Relaxed point defects in HfGeTe4 (Cmc21)

Each is one defect in a periodic cell, named by the atoms that it adds and removes. Nearby atoms may have rearranged, and its site needn't be the most stable one. Unless it was free, the lattice is the bulk crystal's, which may come from another functional.

Te in place of one Ge atom (Ge7Hf8Te33, charge -3, atomic moments summing to 0.6 μB), loosely relaxed in r2SCAN+rVV10:
48
Lattice="5.9941 8.0771 0 3.996 0 11.0281 9.9901 -8.0771 0" pbc="T T T"
Hf 4.055 2.431 0.03
Hf 11.922 2.405 0.036
Hf 8.11 2.38 0.051
Te 10.017 -2.824 1.105
Te 14.176 2.012 2.037
Te 11.942 -6.243 2.055
Ge 5.893 -3.736 2.131
Ge 14.021 -3.623 2.057
Te 6.013 1.677 2.142
Ge 8.021 4.331 2.099
Te 10.036 1.766 2.208
Te 3.945 -1.942 2.545
Te 6.051 6.134 2.48
Te 7.817 -1.851 2.631
Te 12.216 -1.686 2.637
Te 13.969 -4.495 4.617
Te 9.98 -4.421 4.727
Te 7.943 3.644 4.723
Te 11.962 3.639 4.749
Te 13.892 -0.388 4.765
Te 5.959 -0.352 5.237
Te 9.94 -0.306 5.212
Te 7.924 7.79 5.192
Hf 12.03 -2.42 5.542
Hf 15.867 -2.41 5.502
Hf 8.057 -2.511 5.556
Hf 9.926 5.613 5.569
Ge 11.909 -4.456 7.452
Ge 5.937 3.642 7.482
Te 14.001 -2.007 7.643
Te 10.044 -1.677 7.642
Ge 9.988 3.651 7.605
Ge 14.01 3.652 7.615
Te 7.911 6.415 7.599
Te 5.97 -1.682 7.657
Te 13.944 -6.143 7.993
Te 15.906 1.834 8.034
Te 11.988 1.918 8.032
Te 8.022 1.896 8.076
Te 11.773 -3.681 10.047
Te 16.213 -3.636 10.08
Te 10.092 4.393 10.22
Te 13.986 4.469 10.22
Te 14.028 0.367 10.327
Te 5.992 0.342 10.732
Te 10.031 0.275 10.781
Te 18 0.35 10.811
Hf 13.989 -5.518 10.929

Te in place of one Ge atom (Ge15Hf16Te65, charge +2), relaxed in r2SCAN+rVV10:
96
Lattice="7.9921 0 -11.0281 -7.9921 0 -11.0281 0 16.1542 0" pbc="T T T"
Te -0.002 4.463 -19.996
Te 0.001 9.726 -19.959
Te -0.001 14.211 -19.523
Te -1.997 11.691 -17.36
Te 2 11.692 -17.361
Te -0.004 3.618 -17.269
Te -1.989 15.831 -16.854
Te 2.002 15.83 -16.855
Te 0.004 7.784 -16.845
Hf -2.027 5.641 -16.485
Hf 2.026 5.64 -16.487
Hf -3.989 13.684 -16.513
Hf 0.002 13.68 -16.516
Hf 3.993 13.684 -16.514
Te -0.004 6.444 -14.45
Te -4.019 6.456 -14.486
Te 4.009 6.457 -14.488
Ge -2.023 3.697 -14.439
Ge 2.009 3.699 -14.439
Ge -4 11.761 -14.44
Ge -0.004 11.759 -14.448
Ge 3.991 11.762 -14.44
Te -1.997 14.507 -14.447
Te 1.993 14.506 -14.447
Te -0.006 1.961 -14.054
Te -3.995 1.942 -14.033
Te 3.985 1.949 -14.034
Te -2.001 10.028 -14.006
Te 1.994 10.028 -14.006
Te -5.987 4.442 -11.884
Te 5.984 4.439 -11.882
Te -2.003 4.464 -11.856
Te 1.998 4.464 -11.855
Te 0 12.541 -11.851
Te -3.999 12.533 -11.844
Te 3.999 12.536 -11.844
Te -5.986 0.276 -11.398
Te -1.999 0.301 -11.38
Te 1.994 0.3 -11.377
Te 5.986 0.275 -11.396
Te -3.988 8.407 -11.345
Te 0.002 8.403 -11.333
Te 3.989 8.408 -11.345
Hf -3.988 2.453 -11.035
Hf -0.006 2.457 -11.021
Hf 3.976 2.451 -11.034
Hf -5.999 10.547 -10.997
Hf 5.994 10.548 -10.997
Hf -1.994 10.554 -10.998
Hf 1.99 10.556 -10.998
Te -5.991 1.619 -8.989
Te -1.992 1.632 -8.965
Te 1.982 1.631 -8.965
Te 5.984 1.623 -8.989
Ge -0.005 4.383 -8.957
Ge -3.919 4.356 -8.922
Ge 3.911 4.359 -8.923
Te -3.998 9.721 -8.931
Te 0.001 9.736 -8.929
Te 3.999 9.722 -8.93
Ge -5.994 12.478 -8.927
Ge -1.999 12.483 -8.924
Ge 1.996 12.483 -8.923
Ge 5.991 12.479 -8.926
Te -1.979 6.135 -8.511
Te 1.969 6.136 -8.51
Te -4.001 14.219 -8.493
Te -0.002 14.218 -8.491
Te 3.997 14.219 -8.493
Te -5.841 6.226 -8.41
Te 5.836 6.226 -8.409
Te -0.001 3.622 -6.355
Te -4.005 3.616 -6.325
Te 4.003 3.617 -6.327
Te -1.998 11.7 -6.331
Te 2.001 11.699 -6.33
Te -3.966 7.81 -5.867
Te 3.971 7.81 -5.865
Te 0.004 7.793 -5.837
Te -1.995 15.833 -5.821
Te 2.006 15.832 -5.819
Hf -1.981 5.624 -5.514
Hf 1.982 5.623 -5.514
Hf 0.002 13.686 -5.486
Ge -1.999 3.665 -3.473
Ge 1.99 3.665 -3.473
Te -0.004 6.42 -3.452
Ge -0.005 11.759 -3.419
Te -2.003 14.504 -3.414
Te 1.996 14.503 -3.413
Te -0.005 1.919 -3.057
Te -2.002 10.026 -2.98
Te 1.994 10.026 -2.98
Te 0.001 12.528 -0.82
Te 0.001 8.384 -0.301
Hf -0.005 2.407 -0.098
